Relaxed surfaces of Ra2CdO3 (C2/c)

Miller indices refer to the conventional cell with roughly a = 6.2 Å, b = 12.0 Å, c = 13.1 Å, beta = 94.1°. A slab's termination, or an adsorbate's site, needn't be the most stable one. Unless it was free, the lattice is the bulk crystal's, which may come from another functional.

A (010) slab (8 Cd, 24 O and 16 Ra atoms), relaxed in r2SCAN+rVV10:
48
Lattice="6.1533 0 0 0.948 13.0852 0 0 0 26.9222" pbc="T T F"
Ra 2.108 8.506 8.042
Ra 5.467 11.121 8.042
O 4.617 8.266 8.352
O 2.958 11.362 8.352
Ra 1.469 0.972 9.137
Ra 5.158 5.57 9.137
O 3.314 3.271 9.189
O 4.964 0.176 9.325
O 1.663 6.367 9.325
O 0.711 9.814 10.094
Cd 4.585 2.065 10.402
Cd 2.042 4.477 10.402
Cd 5.052 8.658 10.44
Cd 2.523 10.97 10.44
O 0.237 3.271 10.65
O 5.244 6.823 11.588
O 2.331 12.805 11.588
Ra 1.994 7.508 11.769
O 3.788 9.814 11.837
Ra 5.582 12.12 11.769
O 4.254 1.664 12.577
O 2.373 4.879 12.577
Ra 1.577 2.017 12.88
Ra 5.051 4.526 12.88
Ra 5.127 8.56 14.043
Ra 2.448 11.068 14.043
O 1.651 8.206 14.345
O 5.924 11.421 14.345
O 0.237 3.271 15.085
Ra 4.596 0.965 15.154
Ra 2.031 5.577 15.154
O 1.694 0.281 15.335
O 4.933 6.262 15.335
O 3.788 9.814 16.272
Cd 1.502 2.115 16.482
Cd 5.126 4.428 16.482
Cd 1.983 8.608 16.52
Cd 5.593 11.02 16.52
O 3.314 3.271 16.828
O 2.362 6.719 17.598
O 5.214 12.909 17.598
O 0.711 9.814 17.733
Ra 5.02 7.515 17.786
Ra 2.555 12.113 17.786
O 1.067 1.723 18.571
O 5.561 4.82 18.571
Ra 4.711 1.964 18.881
Ra 1.916 4.579 18.881

A (10-1) slab (16 Cd, 48 O and 32 Ra atoms), relaxed in r2SCAN+rVV10 with the first 48 atoms held:
96
Lattice="12.0267 0 0 0 14.0826 0 0 0 25.9846" pbc="T T F"
Cd 5.947 2.213 10.836
Ra 9.532 2.369 10.819
Cd 0.066 9.254 10.836
Ra 8.508 9.411 10.819
Ra 1.262 3.242 11.239
O 7.239 3.95 11.193
Ra 4.751 10.283 11.239
O 10.801 10.991 11.193
O 3.846 2.496 11.288
O 2.167 9.537 11.288
O 7.358 0.678 11.563
O 11.885 0.678 11.563
O 6.155 7.719 11.563
O 10.682 7.719 11.563
O 2.167 5.9 11.838
O 3.846 12.942 11.838
O 10.801 4.446 11.933
Ra 4.751 5.155 11.887
O 7.239 11.488 11.933
Ra 1.262 12.196 11.887
Ra 8.508 6.027 12.307
Cd 0.066 6.184 12.29
Ra 9.532 13.068 12.307
Cd 5.947 13.225 12.29
Cd 11.961 1.076 13.694
Ra 3.519 1.232 13.678
Cd 6.079 8.117 13.694
Ra 2.494 8.273 13.678
O 9.86 1.359 14.147
Ra 7.275 2.104 14.098
O 1.226 2.813 14.052
O 8.18 8.4 14.147
Ra 10.765 9.146 14.098
O 4.788 9.854 14.052
O 0.142 6.582 14.422
O 4.669 6.582 14.422
O 1.345 13.623 14.422
O 5.871 13.623 14.422
Ra 10.765 4.017 14.745
O 8.18 4.763 14.696
Ra 7.275 11.059 14.745
O 9.86 11.804 14.696
O 4.788 3.309 14.792
O 1.226 10.35 14.792
Cd 6.079 5.046 15.149
Cd 11.961 12.088 15.149
Ra 2.494 4.89 15.166
Ra 3.519 11.931 15.166
Cd 11.904 3.337 8.183
Ra 3.527 3.465 8.206
Cd 6.136 10.379 8.183
Ra 2.486 10.507 8.206
O 9.927 3.848 8.537
Ra 7.329 4.346 8.518
O 8.113 10.889 8.537
Ra 10.711 11.387 8.518
O 1.335 1.835 8.669
O 5.732 1.871 8.671
O 1.228 4.964 8.678
O 0.281 8.913 8.671
O 4.679 8.876 8.669
O 4.785 12.005 8.678
Ra 10.73 6.508 8.996
Ra 7.31 13.549 8.996
O 4.783 5.475 9.168
O 1.23 12.516 9.168
O 8.154 6.802 9.26
O 9.886 13.843 9.26
Cd 11.981 0.263 9.371
Cd 6.059 7.304 9.371
Ra 3.509 0.047 9.488
Ra 2.504 7.088 9.488
Ra 9.523 0.171 16.497
Ra 8.517 7.212 16.497
Cd 0.045 6.996 16.613
Cd 5.968 14.037 16.613
O 3.872 0.458 16.725
O 2.141 7.499 16.725
O 7.244 1.784 16.816
O 10.796 8.825 16.816
Ra 1.297 0.751 16.989
Ra 4.716 7.793 16.989
O 10.798 2.295 17.306
O 6.295 5.388 17.314
O 10.692 5.424 17.315
O 7.241 9.337 17.306
O 11.745 12.429 17.314
O 7.348 12.465 17.315
O 2.1 3.411 17.448
O 3.913 10.452 17.448
Ra 4.698 2.913 17.467
Ra 1.315 9.955 17.467
Ra 8.499 3.794 17.778
Cd 0.123 3.922 17.802
Ra 9.54 10.835 17.778
Cd 5.89 10.963 17.802

A (11-1) slab (12 Cd, 36 O and 24 Ra atoms), relaxed in r2SCAN+rVV10 with the first 30 atoms held:
72
Lattice="6.7547 0 0 -2.371 13.8815 0 0 0 30.5504" pbc="T T F"
Cd 2.034 7.207 12.031
Ra -0.364 4.677 12.241
O 3.042 9.142 12.263
Ra 5.465 0.809 13.145
O -0.312 10.226 13.124
Cd 0.697 12.161 13.356
O -1.125 13.407 13.407
Ra 5.191 7.905 13.585
O 0.644 2.742 13.792
O 1.131 6.649 13.923
Ra 2.949 4.358 14.234
Cd 1.935 1.201 14.669
O 2.423 12.168 14.667
Ra 1.812 9.367 14.818
O 3.949 1.832 15.163
O 5.104 5.483 15.388
Ra -1.884 11.83 15.732
Cd 0.363 6.114 15.881
O 4.259 9.028 15.884
Ra 6.104 2.956 16.317
O 1.168 0.666 16.627
O 1.655 4.572 16.758
Ra 1.491 13.291 16.965
O 1.053 7.789 17.143
Cd -0.769 9.036 17.195
Ra 3.588 6.506 17.405
O 0.239 10.97 17.427
Ra 2.662 2.637 18.309
O 3.64 12.055 18.287
Cd 0.265 0.108 18.519
Ra -0.59 12.773 8.027
Cd 3.353 10.214 8.302
O 1.704 11.533 8.332
Ra 1.452 5.969 8.486
O 2.48 8.301 8.627
O 3.386 0.842 8.821
O 3.966 5.118 8.866
Ra 5.373 2.61 9.018
O -1.55 10.504 9.31
Cd 2.466 13.236 9.481
O 0.087 0.087 9.745
Ra 4.665 7.476 9.822
O 1.1 3.779 10.232
Ra 0.888 9.908 10.485
Cd 3.139 4.347 10.742
O 0.366 7.052 10.692
Ra 2.064 1.215 11.088
O 4.457 2.749 11.483
O 1.744 12.682 11.502
Ra 4.285 11.451 11.803
O 3.874 5.977 12.051
O 5.179 1.338 18.499
Ra 2.397 9.745 18.747
O 4.938 8.514 19.049
O 4.596 4.566 19.068
Ra 0.235 6.1 19.463
Cd 5.914 2.968 19.808
O 1.933 0.262 19.858
Ra -0.96 11.288 20.065
O 1.198 3.536 20.319
Ra 2.017 13.72 20.729
O 2.212 7.228 20.805
Cd 4.216 7.96 21.069
O 1.477 10.692 21.24
Ra 3.68 4.705 21.532
O 5.087 2.197 21.684
O -1.087 6.473 21.729
O 4.202 12.895 21.924
Ra 0.847 1.346 22.064
O 4.978 9.664 22.218
Cd 3.329 10.983 22.249
Ra 0.518 8.423 22.523

A (133) slab (20 Cd, 60 O and 40 Ra atoms), relaxed in r2SCAN+rVV10 with the first 40 atoms held:
120
Lattice="11.016 0 0 -5.7707 16.8363 0 0 0 28.0544" pbc="T T F"
Ra 5.093 8.649 11.82
Ra 0.27 1.412 11.896
O 7.48 6.853 11.977
Cd -1.958 8.343 11.977
Cd 5.986 5.284 12.076
O -4.384 13.138 12.087
Ra 1.34 9.557 12.234
O 4.989 0.247 12.263
O -0.581 3.835 13.181
Ra -2.704 11.362 13.21
O 3.02 7.78 13.356
Cd 3.667 15.635 13.368
Ra 4.137 2.67 13.548
Cd 0.594 12.576 13.467
O 2.172 14.065 13.467
Ra 4.56 12.269 13.624
O 8.472 0.73 13.757
O -1.217 13.792 13.804
Ra -3.507 15.494 13.763
O -1.513 8.912 14.049
O 6.01 9.892 14.006
O 1.795 1.239 14.297
Ra 8.004 3.311 14.291
O 5.714 5.013 14.25
Ra -0.063 6.536 14.43
Ra 0.36 16.135 14.507
O 2.325 4.74 14.587
Cd 3.902 6.229 14.588
Cd 0.83 3.17 14.686
O 1.477 11.025 14.698
Ra 7.2 7.443 14.845
O 5.078 14.97 14.873
O 5.279 1.721 15.792
Ra 3.157 9.248 15.82
O 8.88 5.666 15.967
Cd -1.489 13.521 15.979
Cd 6.455 10.462 16.077
O -2.984 11.951 16.078
Ra 9.997 0.556 16.158
Ra -0.596 10.155 16.235
Ra -3.502 15.246 8.191
Ra 3.66 6.958 8.372
O 3.853 1.001 8.493
O 7.31 1.461 8.548
Cd 8.845 2.999 8.45
Cd -0.089 16.832 8.479
Ra 1.738 2.955 8.562
O -1.209 8.392 8.633
Ra 3.536 16.254 8.573
O 7.851 4.801 8.748
O 1.732 11.407 8.752
O 5.156 9.096 8.919
O 5.249 14.25 8.862
Ra -0.775 10.951 9.038
O -2.497 13.194 9.024
O 1.45 5.41 9.052
Ra 7.479 7.664 9.068
O -0.54 1.886 9.165
Ra 5.64 3.525 9.291
Cd 3.265 10.12 9.265
Cd 0.397 7.331 9.371
O 0.998 15.378 9.486
Ra 6.347 11.651 9.693
O 2.361 8.184 10.065
O 4.711 5.814 10.414
Ra 2.378 13.165 10.442
Cd 3.564 0.865 10.733
O -3.646 16.088 10.849
O -3.061 9.861 10.864
Ra -1.229 14.321 11.029
Cd 5.671 14.679 10.96
O 2.563 2.78 11.051
Ra -1.697 4.999 11.061
O 3.968 16.044 11.206
Ra 7.392 0.73 11.308
O 3.816 11.033 11.363
O 0.03 11.967 11.456
Ra 2.247 5.61 11.636
O -0.162 7.081 11.648
O 6.895 3.32 11.653
O 4.658 11.724 16.406
Ra 2.25 13.195 16.418
O -2.398 15.484 16.402
O 4.467 6.837 16.598
Ra 2.875 1.238 16.747
O 0.68 7.772 16.691
O 0.529 2.761 16.848
Ra 5.726 4.484 17.026
Ra 6.194 13.805 16.993
O 1.934 16.025 17.004
Cd -1.174 4.126 17.094
O 8.143 2.716 17.205
O 7.558 8.944 17.191
Cd 6.704 1.103 17.321
Ra 2.119 5.639 17.613
O -0.214 12.991 17.64
O 2.136 10.621 17.989
Ra -1.851 7.154 18.361
O 3.499 3.427 18.568
Cd 4.1 11.474 18.684
Cd 1.232 8.685 18.79
Ra -1.143 15.28 18.763
O 10.807 0.082 18.889
O 6.994 5.611 19.03
Ra 5.272 7.854 19.016
Ra -2.982 11.141 18.986
O 3.047 13.394 19.003
O -0.659 9.709 19.135
O -0.752 4.554 19.193
O 2.765 7.398 19.302
O -3.354 14.004 19.306
O 5.706 10.413 19.422
O 2.957 0.508 19.506
Ra 0.961 2.551 19.482
Ra 2.759 15.85 19.493
O 6.415 0.968 19.561
Cd 4.586 1.973 19.575
Cd -4.348 15.806 19.604
Ra 0.837 11.847 19.682
Ra 7.999 3.559 19.864

A (001) slab (4 Cd, 12 O and 8 Ra atoms), relaxed in r2SCAN+rVV10:
24
Lattice="6.1533 0 0 3.0767 6.0133 0 0 0 28.2704" pbc="T T F"
O 1.001 1.465 8.212
Ra 4.634 1.428 8.638
Cd 4.579 5.882 9.504
O 4.982 3.774 9.57
Ra 7.64 3.468 9.729
O 8.866 5.963 10.722
O 2.764 1.322 10.85
Cd 7.105 5.949 11.988
Ra 4.15 3.517 12.205
O 6.875 3.829 12.473
Ra 0.981 1.231 13.109
O 4.386 1.206 13.745
O 3.896 4.807 14.525
Ra 7.301 4.783 15.162
O 1.407 2.184 15.798
Ra 4.132 2.496 16.065
Cd 1.177 0.064 16.283
O 5.518 4.691 17.421
O 5.569 0.05 17.548
Ra 6.796 2.546 18.541
O 3.3 2.24 18.7
Cd 3.703 0.131 18.767
Ra 3.648 4.586 19.632
O 7.281 4.549 20.058

A (10-1) slab (24 Cd, 72 O and 48 Ra atoms), relaxed in r2SCAN+rVV10 with the first 48 atoms held:
144
Lattice="12.0267 0 0 0 14.0826 0 0 0 31.7022" pbc="T T F"
Cd 11.961 1.076 13.694
Ra 3.519 1.232 13.678
Cd 6.079 8.117 13.694
Ra 2.494 8.273 13.678
O 9.86 1.359 14.147
Ra 7.275 2.104 14.098
O 1.226 2.813 14.052
O 8.18 8.4 14.147
Ra 10.765 9.146 14.098
O 4.788 9.854 14.052
O 0.142 6.582 14.422
O 4.669 6.582 14.422
O 1.345 13.623 14.422
O 5.871 13.623 14.422
Ra 10.765 4.017 14.745
O 8.18 4.763 14.696
Ra 7.275 11.059 14.745
O 9.86 11.804 14.696
O 4.788 3.309 14.792
O 1.226 10.35 14.792
Cd 6.079 5.046 15.149
Cd 11.961 12.088 15.149
Ra 2.494 4.89 15.166
Ra 3.519 11.931 15.166
Ra 9.532 0.095 16.536
Ra 8.508 7.136 16.536
Cd 0.066 6.98 16.553
Cd 5.947 14.021 16.553
O 7.239 1.676 16.91
O 10.801 8.717 16.91
O 3.846 0.222 17.006
Ra 1.262 0.967 16.957
O 2.167 7.263 17.006
Ra 4.751 8.009 16.957
O 6.155 5.444 17.28
O 10.682 5.444 17.28
O 7.358 12.486 17.28
O 11.885 12.486 17.28
Ra 4.751 2.88 17.604
O 2.167 3.626 17.555
Ra 1.262 9.921 17.604
O 3.846 10.667 17.555
O 10.801 2.172 17.651
O 7.239 9.213 17.651
Ra 8.508 3.753 18.025
Cd 0.066 3.909 18.008
Ra 9.532 10.794 18.025
Cd 5.947 10.95 18.008
Cd 11.904 3.328 8.241
Cd 6.136 10.369 8.241
Ra 3.514 3.442 8.269
Ra 2.499 10.483 8.269
Ra 7.344 4.321 8.525
Ra 10.696 11.362 8.525
O 5.723 1.855 8.589
O 9.927 3.832 8.604
O 0.291 8.896 8.589
O 8.113 10.874 8.604
O 1.328 1.822 8.661
O 4.686 8.863 8.661
O 1.183 4.987 8.763
O 4.83 12.028 8.763
Ra 10.743 6.539 8.9
Ra 7.297 13.581 8.9
O 4.793 5.455 9.21
O 1.22 12.496 9.21
O 8.146 6.774 9.313
O 9.894 13.816 9.313
Cd 11.99 0.246 9.366
Cd 6.05 7.287 9.366
Ra 3.46 0.018 9.537
Ra 2.553 7.059 9.537
Cd 5.914 2.176 10.742
Cd 0.1 9.218 10.742
Ra 9.594 2.321 10.88
Ra 8.446 9.363 10.88
O 3.815 2.528 11.196
O 7.267 3.859 11.176
O 2.198 9.569 11.196
O 10.773 10.9 11.176
Ra 1.246 3.261 11.326
Ra 4.767 10.302 11.326
O 7.324 0.625 11.451
O 12.005 0.704 11.548
O 6.035 7.746 11.548
O 10.716 7.666 11.451
O 2.205 5.924 11.944
O 3.809 12.965 11.944
O 10.793 4.41 12.046
Ra 4.794 5.142 11.96
O 7.247 11.452 12.046
Ra 1.22 12.183 11.96
Ra 8.524 5.989 12.229
Ra 9.516 13.031 12.229
Cd 0.066 6.164 12.287
Cd 5.947 13.206 12.287
Cd 6.079 5.862 19.415
Cd 11.961 12.903 19.415
Ra 2.511 6.037 19.473
Ra 3.502 13.078 19.473
O 1.234 0.574 19.656
Ra 10.807 6.884 19.742
O 4.78 7.616 19.656
Ra 7.233 13.925 19.742
O 8.218 6.102 19.758
O 9.822 13.143 19.758
O 0.022 4.28 20.154
O 5.991 11.322 20.154
O 4.703 4.36 20.251
O 1.311 11.401 20.251
Ra 10.781 1.724 20.376
Ra 7.259 8.765 20.376
O 4.76 1.126 20.526
O 8.211 2.457 20.506
O 1.254 8.167 20.526
O 9.829 9.498 20.506
Ra 2.432 2.663 20.822
Ra 3.581 9.705 20.822
Cd 6.113 2.808 20.96
Cd 11.927 9.85 20.96
Ra 8.567 4.967 22.165
Ra 9.473 12.008 22.165
Cd 0.037 4.739 22.336
Cd 5.977 11.78 22.336
O 2.133 5.252 22.389
O 3.88 12.293 22.389
O 10.807 6.571 22.492
O 7.233 13.613 22.492
Ra 4.73 5.487 22.802
Ra 1.284 12.528 22.802
O 7.196 7.039 22.939
O 10.844 14.08 22.939
O 10.699 3.163 23.041
O 7.341 10.204 23.041
O 2.099 1.152 23.098
O 6.304 3.13 23.113
O 3.914 8.194 23.098
O 11.736 10.171 23.113
Ra 4.683 0.664 23.177
Ra 1.331 7.705 23.177
Ra 8.513 1.543 23.433
Ra 9.527 8.584 23.433
Cd 0.123 1.657 23.461
Cd 5.89 8.698 23.461
